Relaxed surfaces of NaS21Sc18 (P-62m)

Miller indices refer to the conventional cell with roughly a = 6.2 Å, c = 22.9 Å. A slab's termination, or an adsorbate's site, needn't be the most stable one. Unless it was free, the lattice is the bulk crystal's, which may come from another functional.

A (11-20) slab (4 Na, 84 S and 72 Sc atoms), relaxed in r2SCAN+rVV10 with the first 70 atoms held:
160
Lattice="10.9567 0 0 0 22.4373 0 0 0 27.5517" pbc="T T F"
S 0 1.957 11.669
S 3.654 1.957 11.666
S 7.303 1.957 11.666
S 0 8.089 11.667
S 3.652 8.089 11.667
S 7.305 8.089 11.667
S 0 14.349 11.667
S 3.652 14.349 11.667
S 7.305 14.349 11.667
S 0 20.48 11.669
S 3.654 20.48 11.666
S 7.303 20.48 11.666
Sc 1.831 3.255 12.719
Sc 5.478 3.255 12.727
Sc 9.126 3.255 12.719
Sc 1.827 6.505 12.721
Sc 5.478 6.505 12.722
Sc 9.13 6.505 12.721
Sc 1.826 9.645 12.722
Sc 5.478 9.645 12.722
Sc 9.131 9.645 12.722
Sc 1.826 12.792 12.722
Sc 5.478 12.792 12.722
Sc 9.131 12.792 12.722
Sc 1.827 15.932 12.721
Sc 5.478 15.932 12.722
Sc 9.13 15.932 12.721
Sc 1.831 19.182 12.719
Sc 5.478 19.182 12.727
Sc 9.126 19.182 12.719
Na 0 0 13.776
S 0 4.961 13.776
S 3.652 4.958 13.776
S 7.304 4.958 13.776
S 0 11.219 13.776
S 3.652 11.219 13.776
S 7.304 11.219 13.776
S 0 17.476 13.776
S 3.652 17.48 13.776
S 7.304 17.48 13.776
S 1.824 1.957 14.829
S 5.478 1.957 14.832
S 9.132 1.957 14.829
S 1.827 8.089 14.83
S 5.478 8.089 14.83
S 9.13 8.089 14.83
S 1.827 14.349 14.83
S 5.478 14.349 14.83
S 9.13 14.349 14.83
S 1.824 20.48 14.829
S 5.478 20.48 14.832
S 9.132 20.48 14.829
Sc 0 3.255 15.89
Sc 3.647 3.255 15.882
Sc 7.309 3.255 15.882
Sc 0 6.505 15.885
Sc 3.652 6.505 15.884
Sc 7.305 6.505 15.884
Sc 0 9.645 15.884
Sc 3.652 9.645 15.884
Sc 7.304 9.645 15.884
Sc 0 12.792 15.884
Sc 3.652 12.792 15.884
Sc 7.304 12.792 15.884
Sc 0 15.932 15.885
Sc 3.652 15.932 15.884
Sc 7.305 15.932 15.884
Sc 0 19.182 15.89
Sc 3.647 19.182 15.882
Sc 7.309 19.182 15.882
Na 0 0 7.841
S 1.79 2.319 8.182
S 9.167 2.319 8.182
S 1.79 20.118 8.182
S 9.167 20.118 8.182
S 5.478 2.177 8.313
S 5.478 20.26 8.313
S 1.827 8.108 8.563
S 5.478 8.108 8.562
S 9.13 8.108 8.563
S 1.827 14.329 8.563
S 5.478 14.329 8.562
S 9.13 14.329 8.563
Sc 3.632 3.117 9.498
Sc 7.325 3.117 9.498
Sc 0 3.171 9.52
Sc 0 19.267 9.52
Sc 3.632 19.32 9.498
Sc 7.325 19.32 9.498
Sc 0 6.629 9.613
Sc 3.652 6.627 9.616
Sc 7.305 6.627 9.616
Sc 0 9.585 9.61
Sc 3.652 9.585 9.611
Sc 7.304 9.585 9.611
Sc 0 12.853 9.61
Sc 3.652 12.852 9.611
Sc 7.304 12.852 9.611
Sc 0 15.808 9.613
Sc 3.652 15.81 9.616
Sc 7.305 15.81 9.616
Na 5.478 0 10.209
S 1.828 4.987 10.531
S 5.478 4.981 10.514
S 9.129 4.987 10.531
S 1.828 17.45 10.531
S 5.478 17.456 10.514
S 9.129 17.45 10.531
S 1.826 11.219 10.598
S 5.478 11.219 10.597
S 9.131 11.219 10.598
S 1.829 4.979 16.9
S 5.478 4.983 16.9
S 9.128 4.979 16.9
S 1.826 11.219 16.881
S 5.478 11.219 16.881
S 9.131 11.219 16.881
S 1.829 17.458 16.9
S 5.478 17.454 16.9
S 9.128 17.458 16.9
Na 5.478 0 16.989
S 0 8.105 17.989
S 3.651 8.106 17.991
S 7.306 8.106 17.991
S 0 14.332 17.989
S 3.651 14.331 17.991
S 7.306 14.331 17.991
S 0 2.047 18.12
S 3.664 2.028 18.128
S 7.293 2.028 18.128
S 0 20.39 18.12
S 3.664 20.41 18.128
S 7.293 20.41 18.128
Sc 1.82 3.474 18.958
Sc 5.478 3.5 18.969
Sc 9.137 3.474 18.958
Sc 1.824 6.479 18.969
Sc 5.478 6.485 18.972
Sc 9.133 6.479 18.969
Sc 1.825 9.732 18.957
Sc 5.478 9.732 18.956
Sc 9.132 9.732 18.957
Sc 1.825 12.705 18.957
Sc 5.478 12.705 18.956
Sc 9.132 12.705 18.957
Sc 1.824 15.959 18.969
Sc 5.478 15.952 18.972
Sc 9.133 15.959 18.969
Sc 5.478 18.937 18.969
Sc 1.82 18.963 18.958
Sc 9.137 18.963 18.958
S 0 11.219 20.015
S 3.652 11.219 20.014
S 7.305 11.219 20.014
S 0 5.044 20.064
S 3.649 5.047 20.064
S 7.307 5.047 20.064
S 0 17.394 20.064
S 3.649 17.39 20.064
S 7.307 17.39 20.064

A (11-21) slab (4 Na, 84 S and 72 Sc atoms), relaxed in r2SCAN+rVV10 with the first 71 atoms held:
160
Lattice="10.9567 0 0 5.4784 22.6591 0 0 0 28.5516" pbc="T T F"
S 7.304 17.309 11.706
S 10.957 17.305 11.705
S 14.609 17.309 11.706
Sc 3.647 2.93 11.805
Sc 7.309 2.93 11.805
Sc 10.957 2.928 11.814
Sc 3.652 6.147 12.261
Sc 7.305 6.147 12.261
Sc 10.957 6.147 12.263
S 5.478 14.061 12.312
S 9.13 14.061 12.313
S 12.783 14.061 12.313
Na 10.957 22.218 12.398
Sc 3.652 9.256 12.7
Sc 7.304 9.256 12.7
Sc 10.957 9.256 12.7
S 1.826 4.468 13.09
S 5.478 4.471 13.09
S 9.131 4.468 13.09
Sc 3.652 12.373 13.139
Sc 7.304 12.373 13.139
Sc 10.957 12.373 13.139
S 5.478 20.132 13.171
S 9.132 20.133 13.168
S 12.781 20.133 13.168
Sc 7.305 15.482 13.577
Sc 10.957 15.482 13.579
Sc 14.608 15.482 13.577
S 3.654 1.349 13.714
S 7.303 1.349 13.714
S 10.957 1.349 13.717
S 5.478 10.667 13.964
S 9.131 10.667 13.964
S 12.783 10.667 13.964
Sc 7.309 18.7 14.028
Sc 10.957 18.699 14.037
Sc 14.604 18.7 14.028
S 3.652 7.421 14.571
S 7.305 7.421 14.571
S 10.957 7.421 14.57
S 5.478 16.864 14.837
S 9.131 16.867 14.838
S 12.783 16.867 14.838
Sc 1.831 2.488 14.937
Sc 5.478 2.487 14.946
Sc 9.126 2.488 14.937
Sc 1.827 5.705 15.393
Sc 5.478 5.705 15.395
Sc 9.13 5.705 15.393
S 3.652 13.62 15.445
S 7.305 13.62 15.445
S 10.957 13.62 15.444
Na 5.478 21.776 15.53
Sc 5.478 8.815 15.832
Sc 9.131 8.815 15.832
Sc 12.783 8.815 15.832
S 3.652 4.026 16.222
S 7.304 4.026 16.222
S 10.957 4.029 16.222
Sc 5.478 11.931 16.271
Sc 9.131 11.931 16.271
Sc 12.783 11.931 16.271
S 7.303 19.691 16.3
S 10.957 19.691 16.302
S 14.611 19.691 16.3
Sc 5.478 15.04 16.71
Sc 9.13 15.041 16.709
Sc 12.784 15.041 16.709
S 1.824 0.908 16.846
S 5.478 0.907 16.849
S 9.132 0.908 16.846
S 3.598 3.4 7.05
S 7.359 3.4 7.05
S 10.957 2.182 7.382
S 3.653 8.309 8.401
S 7.303 8.309 8.401
S 10.957 8.291 8.413
Sc 5.478 3.363 8.528
Sc 1.784 3.213 8.587
Sc 9.172 3.213 8.587
Na 5.478 22.44 9.101
Sc 1.851 6.681 9.231
Sc 5.478 6.689 9.236
Sc 9.106 6.681 9.231
S 3.651 14.505 9.259
S 7.306 14.505 9.259
S 10.957 14.509 9.262
Sc 5.478 9.611 9.643
Sc 9.133 9.61 9.641
Sc 12.781 9.61 9.641
S 7.275 20.157 9.594
S 14.639 20.157 9.594
S 10.957 4.905 9.82
S 10.957 20.461 9.894
S 3.66 4.971 9.972
S 7.297 4.971 9.972
Sc 5.478 12.886 10.074
Sc 9.133 12.884 10.073
Sc 12.78 12.884 10.073
S 5.478 1.831 10.519
Sc 5.478 15.82 10.514
Sc 9.126 15.82 10.519
Sc 12.787 15.82 10.519
S 1.838 1.759 10.592
S 9.118 1.759 10.592
S 3.651 11.121 10.815
S 7.306 11.121 10.815
S 10.957 11.116 10.817
Sc 5.478 19.229 10.875
Sc 9.123 19.292 10.86
Sc 12.791 19.292 10.86
S 5.478 7.864 11.505
S 9.135 7.856 11.496
S 12.779 7.856 11.496
S 3.652 10.228 17.04
S 7.305 10.228 17.04
S 10.957 10.228 17.04
Sc 5.478 18.282 17.216
Sc 9.119 18.258 17.186
Sc 12.795 18.258 17.186
S 1.826 6.97 17.713
S 5.478 6.971 17.712
S 9.13 6.97 17.713
S 7.306 16.418 17.935
S 10.957 16.414 17.932
S 14.608 16.418 17.935
Sc 3.64 2.229 17.968
Sc 7.317 2.229 17.968
Sc 10.957 2.213 17.981
Sc 3.654 5.198 18.466
Sc 7.303 5.198 18.466
Sc 10.957 5.198 18.469
Na 10.957 21.171 18.5
S 5.478 13.162 18.573
S 9.129 13.161 18.576
S 12.784 13.161 18.576
Sc 3.653 8.457 18.886
Sc 7.304 8.457 18.886
Sc 10.957 8.456 18.886
S 1.825 3.584 19.301
S 5.478 3.577 19.301
S 9.131 3.584 19.301
Sc 3.654 11.409 19.298
Sc 7.303 11.409 19.298
Sc 10.957 11.408 19.299
S 5.478 19.165 19.583
S 9.144 19.197 19.576
S 12.769 19.197 19.576
Sc 3.655 14.642 19.769
Sc 7.302 14.642 19.769
Sc 10.957 14.637 19.77
S 5.478 9.788 20.137
S 9.13 9.788 20.137
S 12.783 9.788 20.137
Sc 7.302 17.61 20.19
Sc 10.957 17.587 20.19
Sc 14.612 17.61 20.19
S 5.478 15.911 21.056
S 9.129 15.913 21.053
S 12.784 15.913 21.053

A (21-30) slab (5 Na, 105 S and 90 Sc atoms), relaxed in r2SCAN+rVV10 with the first 67 atoms held:
200
Lattice="16.7366 0 0 0 22.4373 0 0 0 25.9438" pbc="T T F"
Na 9.564 0 11.592
S 3.985 1.957 11.594
Sc 15.142 3.255 11.597
S 9.564 4.961 11.592
Sc 15.143 6.505 11.593
S 3.985 8.089 11.591
Sc 15.143 9.645 11.592
S 9.564 11.219 11.592
Sc 15.143 12.792 11.592
S 3.985 14.349 11.591
Sc 15.143 15.932 11.593
S 9.564 17.476 11.592
Sc 15.142 19.182 11.597
S 3.985 20.48 11.594
S 7.573 1.957 12.281
Sc 1.988 3.255 12.278
S 13.15 4.958 12.282
Sc 1.992 6.505 12.281
S 7.571 8.089 12.282
Sc 1.992 9.645 12.282
S 13.15 11.219 12.282
Sc 1.992 12.792 12.282
S 7.571 14.349 12.282
Sc 1.992 15.932 12.281
S 13.15 17.48 12.282
Sc 1.988 19.182 12.278
S 7.573 20.48 12.281
S 11.156 1.957 12.971
Sc 5.584 3.255 12.97
S 0 4.958 12.972
Sc 5.58 6.505 12.972
S 11.158 8.089 12.972
Sc 5.579 9.645 12.972
S 0 11.219 12.972
Sc 5.579 12.792 12.972
S 11.158 14.349 12.972
Sc 5.58 15.932 12.972
S 0 17.48 12.972
Sc 5.584 19.182 12.97
S 11.156 20.48 12.971
Na 3.586 0 13.662
S 14.744 1.957 13.664
Sc 9.164 3.255 13.668
S 3.586 4.961 13.662
Sc 9.165 6.505 13.663
S 14.744 8.089 13.662
Sc 9.165 9.645 13.662
S 3.586 11.219 13.662
Sc 9.165 12.792 13.662
S 14.744 14.349 13.662
Sc 9.165 15.932 13.663
S 3.586 17.476 13.662
Sc 9.164 19.182 13.668
S 14.744 20.48 13.664
Sc 12.747 3.255 14.349
Sc 12.747 19.182 14.349
S 1.596 1.957 14.352
S 7.173 4.958 14.353
Sc 12.751 6.505 14.352
S 1.594 8.089 14.353
Sc 12.752 9.645 14.353
S 7.173 11.219 14.353
Sc 12.752 12.792 14.353
S 1.594 14.349 14.353
Sc 12.751 15.932 14.352
S 7.173 17.48 14.353
S 1.596 20.48 14.352
S 15.832 2.321 7.205
S 15.832 20.116 7.205
S 15.902 8.088 7.527
S 15.902 14.35 7.527
Na 4.714 0 7.849
S 2.851 2.285 7.824
S 2.851 20.152 7.824
S 2.783 8.095 8.213
S 2.783 14.342 8.213
Sc 14.025 3.331 8.374
Sc 14.076 6.543 8.413
Sc 14.107 9.658 8.42
Sc 14.107 12.78 8.42
Sc 14.076 15.895 8.413
Sc 14.025 19.107 8.374
S 6.373 2.329 8.472
S 6.373 20.108 8.472
Sc 0.815 3.114 8.76
S 12.119 5 8.75
S 12.123 11.219 8.764
S 12.119 17.437 8.75
Sc 0.815 19.324 8.76
Sc 0.79 6.623 8.923
S 6.363 8.086 8.909
Sc 0.801 9.585 8.892
Sc 0.801 12.852 8.892
S 6.363 14.351 8.909
Sc 0.79 15.814 8.923
Na 15.603 0 9.095
S 9.937 2.021 9.41
S 9.937 20.416 9.41
Sc 4.365 3.161 9.475
Sc 4.365 19.276 9.475
S 15.632 4.952 9.55
Sc 4.365 6.612 9.595
S 9.91 8.083 9.579
Sc 4.381 9.588 9.564
S 15.643 11.219 9.619
Sc 4.381 12.85 9.564
S 9.91 14.355 9.579
Sc 4.365 15.825 9.595
S 15.632 17.486 9.55
Sc 7.928 3.083 10.136
S 2.408 4.967 10.137
S 2.408 17.47 10.137
Sc 7.928 19.354 10.136
S 13.552 1.891 10.222
S 2.414 11.219 10.202
S 13.552 20.547 10.222
Sc 7.955 6.6 10.301
S 13.548 8.098 10.304
Sc 7.958 9.579 10.265
Sc 7.958 12.859 10.265
S 13.548 14.339 10.304
Sc 7.955 15.837 10.301
Sc 11.468 3.207 10.777
S 5.989 4.962 10.834
Sc 11.547 6.502 10.824
Sc 11.531 9.656 10.795
Sc 11.531 12.781 10.795
Sc 11.547 15.936 10.824
S 5.989 17.475 10.834
Sc 11.468 19.231 10.777
S 0.402 1.93 10.871
S 0.391 8.093 10.949
S 5.984 11.219 10.88
S 0.391 14.344 10.949
S 0.402 20.507 10.871
S 10.755 4.977 15.015
S 10.761 11.219 15.001
S 10.755 17.461 15.015
Sc 16.352 6.508 15.113
S 5.177 8.097 15.062
S 5.177 14.341 15.062
Sc 16.352 15.929 15.113
S 5.142 1.999 15.154
Sc 16.363 3.201 15.224
Sc 16.359 9.643 15.153
Sc 16.359 12.795 15.153
Sc 16.363 19.236 15.224
S 5.142 20.438 15.154
Sc 3.176 3.433 15.649
Sc 3.176 19.004 15.649
S 14.33 4.952 15.687
Sc 3.196 6.45 15.662
S 8.743 8.095 15.74
Sc 3.203 9.724 15.663
S 14.339 11.219 15.657
Sc 3.203 12.713 15.663
S 8.743 14.343 15.74
Sc 3.196 15.987 15.662
S 14.33 17.485 15.687
S 8.714 2.026 15.842
S 8.714 20.411 15.842
Na 14.508 0 15.887
S 12.247 8.092 16.33
S 12.247 14.345 16.33
Sc 6.775 3.444 16.352
S 1.244 4.99 16.373
Sc 6.782 6.458 16.373
Sc 6.783 9.724 16.368
S 1.257 11.219 16.383
Sc 6.783 12.714 16.368
Sc 6.782 15.979 16.373
S 1.244 17.447 16.373
Sc 6.775 18.993 16.352
S 12.21 1.927 16.473
S 12.21 20.51 16.473
Sc 10.311 3.466 17.026
Sc 10.35 9.727 17.046
S 4.794 11.219 17.049
Sc 10.35 12.71 17.046
Sc 10.311 18.971 17.026
S 4.779 5.01 17.075
Sc 10.357 6.461 17.064
Sc 10.357 15.976 17.064
S 4.779 17.427 17.075
S 15.765 8.088 17.158
S 15.765 14.349 17.158
S 15.849 2.154 17.374
S 15.849 20.283 17.374
Sc 13.792 6.541 17.545
Sc 13.792 9.643 17.532
Sc 13.792 12.794 17.532
Sc 13.792 15.896 17.545
Sc 13.789 3.333 17.587
Sc 13.789 19.104 17.587
S 8.366 11.219 17.741
S 8.354 5.016 17.787
S 8.354 17.422 17.787
S 11.986 11.219 18.427
S 12.003 4.985 18.476
S 12.003 17.453 18.476

A (11-22) slab (4 Na, 84 S and 72 Sc atoms), relaxed in r2SCAN+rVV10 with the first 96 atoms held:
160
Lattice="10.9567 0 0 0 23.312 0 0 0 30.2754" pbc="T T F"
Sc 0 2.559 11.868
Sc 3.647 2.562 11.859
Sc 7.309 2.562 11.859
S 0 10.798 11.994
S 3.652 10.798 11.994
S 7.304 10.798 11.994
Na 5.478 22.454 11.994
S 1.827 7.499 12.159
S 5.478 7.499 12.159
S 9.13 7.499 12.159
Sc 1.827 15.621 12.258
Sc 5.478 15.62 12.259
Sc 9.13 15.621 12.258
S 0 20.283 12.479
S 3.654 20.284 12.476
S 7.303 20.284 12.476
Sc 0 5.688 12.745
Sc 3.652 5.689 12.744
Sc 7.305 5.689 12.744
Sc 1.831 18.749 13.137
Sc 5.478 18.747 13.145
Sc 9.126 18.749 13.137
S 1.826 3.913 13.339
S 5.478 3.916 13.34
S 9.131 3.913 13.339
S 0 0.739 13.541
S 3.654 0.74 13.539
S 7.303 0.74 13.539
Sc 0 8.711 13.596
Sc 3.652 8.711 13.596
Sc 7.304 8.711 13.596
S 0 16.821 13.692
S 3.652 16.824 13.693
S 7.304 16.824 13.693
S 1.827 13.524 13.858
S 5.478 13.524 13.857
S 9.13 13.524 13.858
Sc 0 11.74 14.45
Sc 3.652 11.74 14.45
Sc 7.304 11.74 14.45
Sc 1.831 1.704 14.904
Sc 5.478 1.701 14.912
Sc 9.126 1.704 14.904
S 1.826 9.939 15.038
S 5.478 9.939 15.038
S 9.131 9.939 15.038
Na 0 21.595 15.038
S 0 6.641 15.203
S 3.652 6.641 15.203
S 7.305 6.641 15.203
Sc 0 14.762 15.303
Sc 3.652 14.762 15.302
Sc 7.305 14.762 15.302
S 1.824 19.426 15.521
S 5.478 19.425 15.524
S 9.132 19.426 15.521
Sc 1.827 4.831 15.788
Sc 5.478 4.83 15.789
Sc 9.13 4.831 15.788
Sc 0 17.888 16.19
Sc 3.647 17.891 16.181
Sc 7.309 17.891 16.181
S 0 3.058 16.384
S 3.652 3.055 16.383
S 7.304 3.055 16.383
Sc 1.826 7.852 16.64
Sc 5.478 7.852 16.64
Sc 9.131 7.852 16.64
S 1.824 23.193 16.583
S 5.478 23.192 16.586
S 9.132 23.193 16.583
S 1.826 15.966 16.737
S 5.478 15.962 16.736
S 9.131 15.966 16.737
S 0 12.666 16.902
S 3.652 12.666 16.902
S 7.305 12.666 16.902
Sc 1.826 10.882 17.494
Sc 5.478 10.882 17.494
Sc 9.131 10.882 17.494
Sc 3.647 0.845 17.948
Sc 7.309 0.845 17.948
Sc 0 0.843 17.956
S 0 9.081 18.082
S 3.652 9.081 18.082
S 7.304 9.081 18.082
Na 5.478 20.737 18.082
S 1.827 5.782 18.248
S 5.478 5.782 18.247
S 9.13 5.782 18.248
Sc 1.827 13.904 18.346
Sc 5.478 13.904 18.347
Sc 9.13 13.904 18.346
S 0 18.567 18.568
S 3.654 18.568 18.565
S 7.303 18.568 18.565
S 3.614 3.541 7.191
S 7.343 3.541 7.191
S 0 2.47 7.381
Sc 1.803 3.329 8.716
Sc 9.154 3.329 8.716
Sc 5.478 3.419 8.681
Na 0 0.157 8.976
S 0 8.357 9.192
S 3.654 8.369 9.183
S 7.303 8.369 9.183
Sc 1.847 6.649 9.779
Sc 5.478 6.646 9.779
Sc 9.11 6.649 9.779
S 0 4.807 10.163
S 3.657 4.835 10.29
S 7.3 4.835 10.29
S 5.478 1.619 10.434
S 1.847 1.572 10.48
S 9.11 1.572 10.48
Sc 1.826 9.503 10.59
Sc 5.478 9.502 10.589
Sc 9.131 9.503 10.59
S 0 14.414 10.884
S 3.652 14.412 10.884
S 7.304 14.412 10.884
Sc 1.825 12.694 11.482
Sc 5.478 12.694 11.483
Sc 9.131 12.694 11.482
Sc 0 3.862 18.761
Sc 3.655 3.858 18.758
Sc 7.302 3.858 18.758
Sc 5.478 17.033 19.292
Sc 1.81 17.071 19.298
Sc 9.147 17.071 19.298
S 1.826 2.135 19.365
S 5.478 2.123 19.368
S 9.131 2.135 19.365
Sc 0 7.06 19.642
Sc 3.653 7.061 19.642
Sc 7.304 7.061 19.642
S 3.649 15.095 19.749
S 7.308 15.095 19.749
S 0 15.095 19.751
S 1.826 11.778 19.942
S 5.478 11.778 19.944
S 9.131 11.778 19.942
Sc 0 9.944 20.46
Sc 3.652 9.945 20.46
Sc 7.305 9.945 20.46
S 1.826 8.219 21.057
S 5.478 8.219 21.058
S 9.13 8.219 21.057
Sc 0 13.071 21.324
Sc 3.651 13.071 21.325
Sc 7.305 13.071 21.325
S 1.827 17.564 21.766
S 5.478 17.565 21.754
S 9.13 17.564 21.766
Sc 0 15.952 22.162
Sc 3.652 15.951 22.159
Sc 7.305 15.951 22.159
S 1.826 14.135 22.777
S 5.478 14.137 22.776
S 9.131 14.135 22.777

A (11-20) slab (4 Na, 84 S and 72 Sc atoms), relaxed in r2SCAN+rVV10 with the first 58 atoms held:
160
Lattice="10.9567 0 0 0 22.4373 0 0 0 26.4984" pbc="T T F"
Sc 0 3.255 11.674
Sc 3.647 3.255 11.665
Sc 7.309 3.255 11.665
Sc 0 6.505 11.669
Sc 3.652 6.505 11.668
Sc 7.305 6.505 11.668
Sc 0 9.645 11.668
Sc 3.652 9.645 11.668
Sc 7.304 9.645 11.668
Sc 0 12.792 11.668
Sc 3.652 12.792 11.668
Sc 7.304 12.792 11.668
Sc 0 15.932 11.669
Sc 3.652 15.932 11.668
Sc 7.305 15.932 11.668
Sc 0 19.182 11.674
Sc 3.647 19.182 11.665
Sc 7.309 19.182 11.665
Na 5.478 0 12.723
S 1.826 4.958 12.723
S 5.478 4.961 12.723
S 9.131 4.958 12.723
S 1.826 11.219 12.723
S 5.478 11.219 12.723
S 9.131 11.219 12.723
S 1.826 17.48 12.723
S 5.478 17.476 12.723
S 9.131 17.48 12.723
S 0 1.957 13.779
S 3.654 1.957 13.776
S 7.303 1.957 13.776
S 0 8.089 13.776
S 3.652 8.089 13.777
S 7.305 8.089 13.777
S 0 14.349 13.776
S 3.652 14.349 13.777
S 7.305 14.349 13.777
S 0 20.48 13.779
S 3.654 20.48 13.776
S 7.303 20.48 13.776
Sc 1.831 3.255 14.828
Sc 5.478 3.255 14.837
Sc 9.126 3.255 14.828
Sc 1.827 6.505 14.831
Sc 5.478 6.505 14.832
Sc 9.13 6.505 14.831
Sc 1.826 9.645 14.831
Sc 5.478 9.645 14.831
Sc 9.131 9.645 14.831
Sc 1.826 12.792 14.831
Sc 5.478 12.792 14.831
Sc 9.131 12.792 14.831
Sc 1.827 15.932 14.831
Sc 5.478 15.932 14.832
Sc 9.13 15.932 14.831
Sc 1.831 19.182 14.828
Sc 5.478 19.182 14.837
Sc 9.126 19.182 14.828
S 3.612 3.097 6.876
S 7.344 3.097 6.876
S 3.612 19.34 6.876
S 7.344 19.34 6.876
S 0 2.081 7.294
S 0 20.356 7.294
S 3.654 8.117 7.541
S 7.302 8.117 7.541
S 3.654 14.32 7.541
S 7.302 14.32 7.541
S 0 8.103 7.553
S 0 14.334 7.553
Sc 1.798 3.161 8.422
Sc 5.478 3.238 8.356
Sc 9.159 3.161 8.422
Sc 5.478 19.199 8.356
Sc 1.798 19.276 8.422
Sc 9.159 19.276 8.422
Sc 1.852 6.624 8.588
Sc 5.478 6.622 8.587
Sc 9.105 6.624 8.588
Sc 1.824 9.569 8.599
Sc 5.478 9.567 8.601
Sc 9.133 9.569 8.599
Sc 1.824 12.868 8.599
Sc 5.478 12.87 8.601
Sc 9.133 12.868 8.599
Sc 1.852 15.813 8.588
Sc 5.478 15.816 8.587
Sc 9.105 15.813 8.588
Na 0 0 9.253
S 0 4.97 9.446
S 0 17.467 9.446
S 3.661 5.029 9.567
S 7.296 5.029 9.567
S 0 11.219 9.556
S 3.651 11.219 9.553
S 7.306 11.219 9.553
S 3.661 17.408 9.567
S 7.296 17.408 9.567
S 5.478 1.983 10.545
S 5.478 20.455 10.545
S 1.837 1.952 10.595
S 9.12 1.952 10.595
S 1.837 20.485 10.595
S 9.12 20.485 10.595
S 1.823 8.091 10.677
S 5.478 8.096 10.681
S 9.134 8.091 10.677
S 1.823 14.346 10.677
S 5.478 14.341 10.681
S 9.134 14.346 10.677
S 0 4.984 15.848
S 3.651 4.993 15.845
S 7.306 4.993 15.845
S 0 11.219 15.826
S 3.652 11.219 15.825
S 7.305 11.219 15.825
S 3.651 17.445 15.845
S 7.306 17.445 15.845
S 0 17.453 15.848
Na 0 0 15.948
S 1.825 8.114 16.931
S 5.478 8.116 16.93
S 9.132 8.114 16.931
S 1.825 14.323 16.931
S 5.478 14.322 16.93
S 9.132 14.323 16.931
S 1.827 2.038 17.109
S 9.13 2.038 17.109
S 5.478 2.124 17.119
S 5.478 20.313 17.119
S 1.827 20.4 17.109
S 9.13 20.4 17.109
Sc 0 3.523 17.924
Sc 3.613 3.572 17.926
Sc 7.344 3.572 17.926
Sc 0 6.503 17.914
Sc 3.652 6.511 17.919
Sc 7.305 6.511 17.919
Sc 0 9.737 17.905
Sc 3.652 9.738 17.903
Sc 7.304 9.738 17.903
Sc 0 12.7 17.905
Sc 3.652 12.7 17.903
Sc 7.304 12.7 17.903
Sc 0 15.935 17.914
Sc 3.652 15.926 17.919
Sc 7.305 15.926 17.919
Sc 0 18.914 17.924
Sc 3.613 18.865 17.926
Sc 7.344 18.865 17.926
Na 5.478 0 18.5
S 1.817 5.082 19.036
S 5.478 5.087 19.036
S 9.14 5.082 19.036
S 1.827 11.219 18.967
S 5.478 11.219 18.967
S 9.13 11.219 18.967
S 1.817 17.356 19.036
S 5.478 17.351 19.036
S 9.14 17.356 19.036
